Relaxed surfaces of RbBa4Nb13O22 (I4mm)

Miller indices refer to the conventional cell with roughly a = 4.2 Å, c = 62.6 Å. A slab's termination, or an adsorbate's site, needn't be the most stable one. Unless it was free, the lattice is the bulk crystal's, which may come from another functional.

A (118) slab (16 Ba, 52 Nb, 88 O and 4 Rb atoms), relaxed in r2SCAN with the first 67 atoms held:
160
Lattice="5.9078 0 0 2.9539 33.4416 0 0 0 28.0609" pbc="T T F"
O 1.477 10.917 11.821
O 4.431 10.917 11.821
O 2.954 15.618 12.017
Ba 5.908 15.727 12.059
Nb 4.431 20.006 12.096
Nb 7.385 20.006 12.096
Ba 2.954 24.378 12.168
O 5.908 24.378 12.169
Nb 4.431 28.75 12.241
Nb 7.385 28.75 12.241
O 2.954 33.12 12.313
Ba 5.908 33.131 12.317
Nb 1.477 4.067 12.391
Nb 4.431 4.067 12.391
Rb 5.908 8.405 12.451
O 2.954 8.504 12.489
Nb 2.954 17.57 12.755
O 4.431 21.982 12.842
O 7.385 21.982 12.842
Nb 5.908 26.328 12.905
O 4.431 30.728 12.988
O 7.385 30.728 12.988
Nb 5.908 1.632 13.05
O 1.477 6.002 13.122
O 4.431 6.002 13.122
Nb 2.954 10.296 13.165
O 5.908 19.481 13.477
O 2.954 28.227 13.622
O 2.954 3.516 13.762
Ba 5.908 12.075 13.837
O 2.954 12.193 13.882
O 4.431 16.978 14.11
O 7.385 16.978 14.11
Nb 2.954 21.381 14.194
O 4.431 25.727 14.257
O 7.385 25.727 14.257
Nb 5.908 30.127 14.34
O 1.477 1.032 14.403
O 4.431 1.032 14.403
Nb 5.908 5.467 14.499
O 1.477 9.873 14.584
O 4.431 9.873 14.584
O 5.908 14.574 14.781
Ba 2.954 14.683 14.822
Nb 4.431 18.962 14.859
Nb 7.385 18.962 14.859
O 2.954 23.335 14.932
Ba 5.908 23.334 14.932
Nb 4.431 27.707 15.004
Nb 7.385 27.707 15.004
Ba 2.954 32.087 15.08
O 5.908 32.077 15.076
Nb 1.477 3.023 15.155
Nb 4.431 3.023 15.155
Rb 2.954 7.362 15.215
O 5.908 7.461 15.252
Nb 5.908 16.526 15.518
O 4.431 20.938 15.606
O 7.385 20.938 15.606
Nb 2.954 25.285 15.669
Nb 2.954 0.588 15.814
O 4.431 29.685 15.752
O 7.385 29.685 15.752
O 1.477 4.958 15.886
O 4.431 4.958 15.886
Nb 5.908 9.252 15.929
O 2.954 18.438 16.24
O 5.909 21.514 8.036
O 2.954 30.277 8.155
O 4.448 19.067 8.721
O 7.373 19.067 8.72
O 4.437 27.824 8.84
O 7.378 27.824 8.84
O 1.475 3.262 8.915
O 4.43 3.255 8.912
Nb 2.954 23.458 8.994
O 2.953 0.788 9.248
Rb 2.959 9.52 9.181
Ba 2.96 17.045 9.187
Nb 4.487 21.015 9.245
Nb 7.33 21.014 9.244
O 2.954 25.383 9.249
Nb 5.908 32.337 9.247
O 4.38 11.942 9.317
Ba 5.908 25.777 9.34
Ba 5.91 1.172 9.417
Nb 5.927 7.655 9.43
O 6.047 9.634 9.432
Nb 4.35 29.715 9.373
Nb 7.465 29.715 9.373
O 5.917 16.663 9.518
Nb 1.483 5.063 9.597
Nb 4.419 5.054 9.601
Nb 5.912 18.534 9.902
O 4.455 23.038 10.102
O 7.361 23.037 10.103
Nb 2.954 27.41 10.084
Nb 2.955 2.799 10.221
O 4.388 31.795 10.228
O 7.428 31.795 10.229
O 4.377 7.144 10.349
O 1.537 7.126 10.387
Nb 5.667 11.377 10.475
O 2.954 20.518 10.704
O 5.908 29.288 10.856
O 5.908 4.645 11.006
O 6.114 13.147 11.07
Ba 2.857 13.156 11.134
O 4.409 18.024 11.376
O 7.407 18.024 11.377
Nb 5.908 22.41 11.43
O 4.434 26.754 11.506
O 7.382 26.754 11.506
O 1.46 2.082 11.59
O 4.448 2.081 11.592
Nb 2.954 31.154 11.58
Nb 2.959 6.472 11.78
O 5.908 27.129 16.387
O 5.904 2.444 16.531
Ba 3.011 11.073 16.543
O 5.943 11.309 16.622
O 1.5 15.901 16.82
O 4.411 15.905 16.816
Nb 5.908 20.243 17.024
O 4.408 24.647 17.013
O 7.409 24.647 17.015
O 4.459 33.378 17.143
O 7.351 33.372 17.145
Nb 2.954 28.981 17.166
Nb 2.949 4.398 17.31
O 1.551 9.043 17.323
O 4.569 8.957 17.281
Ba 5.918 13.724 17.434
Nb 4.447 17.975 17.658
Nb 7.368 17.977 17.655
Ba 2.954 21.895 17.811
Nb 4.417 26.738 17.807
Nb 7.4 26.738 17.808
O 2.999 13.602 17.86
O 5.908 22.282 17.92
Ba 5.908 30.638 17.936
Nb 1.543 2.022 18.013
Nb 4.344 2.013 18.019
O 3.021 6.41 18.07
Nb 2.96 15.537 18.065
Nb 5.908 24.201 18.083
O 2.955 30.979 18.093
Nb 2.953 32.883 18.173
Rb 5.827 6.009 18.262
O 4.429 19.806 18.306
O 7.387 19.806 18.306
O 4.441 28.554 18.461
O 7.375 28.554 18.46
O 4.353 3.841 18.575
O 1.529 3.86 18.558
Nb 2.584 8.131 18.688
O 2.942 1.395 19.198
Ba 5.756 10.004 19.377
O 3.486 9.362 19.744
O 1.153 7.917 19.77
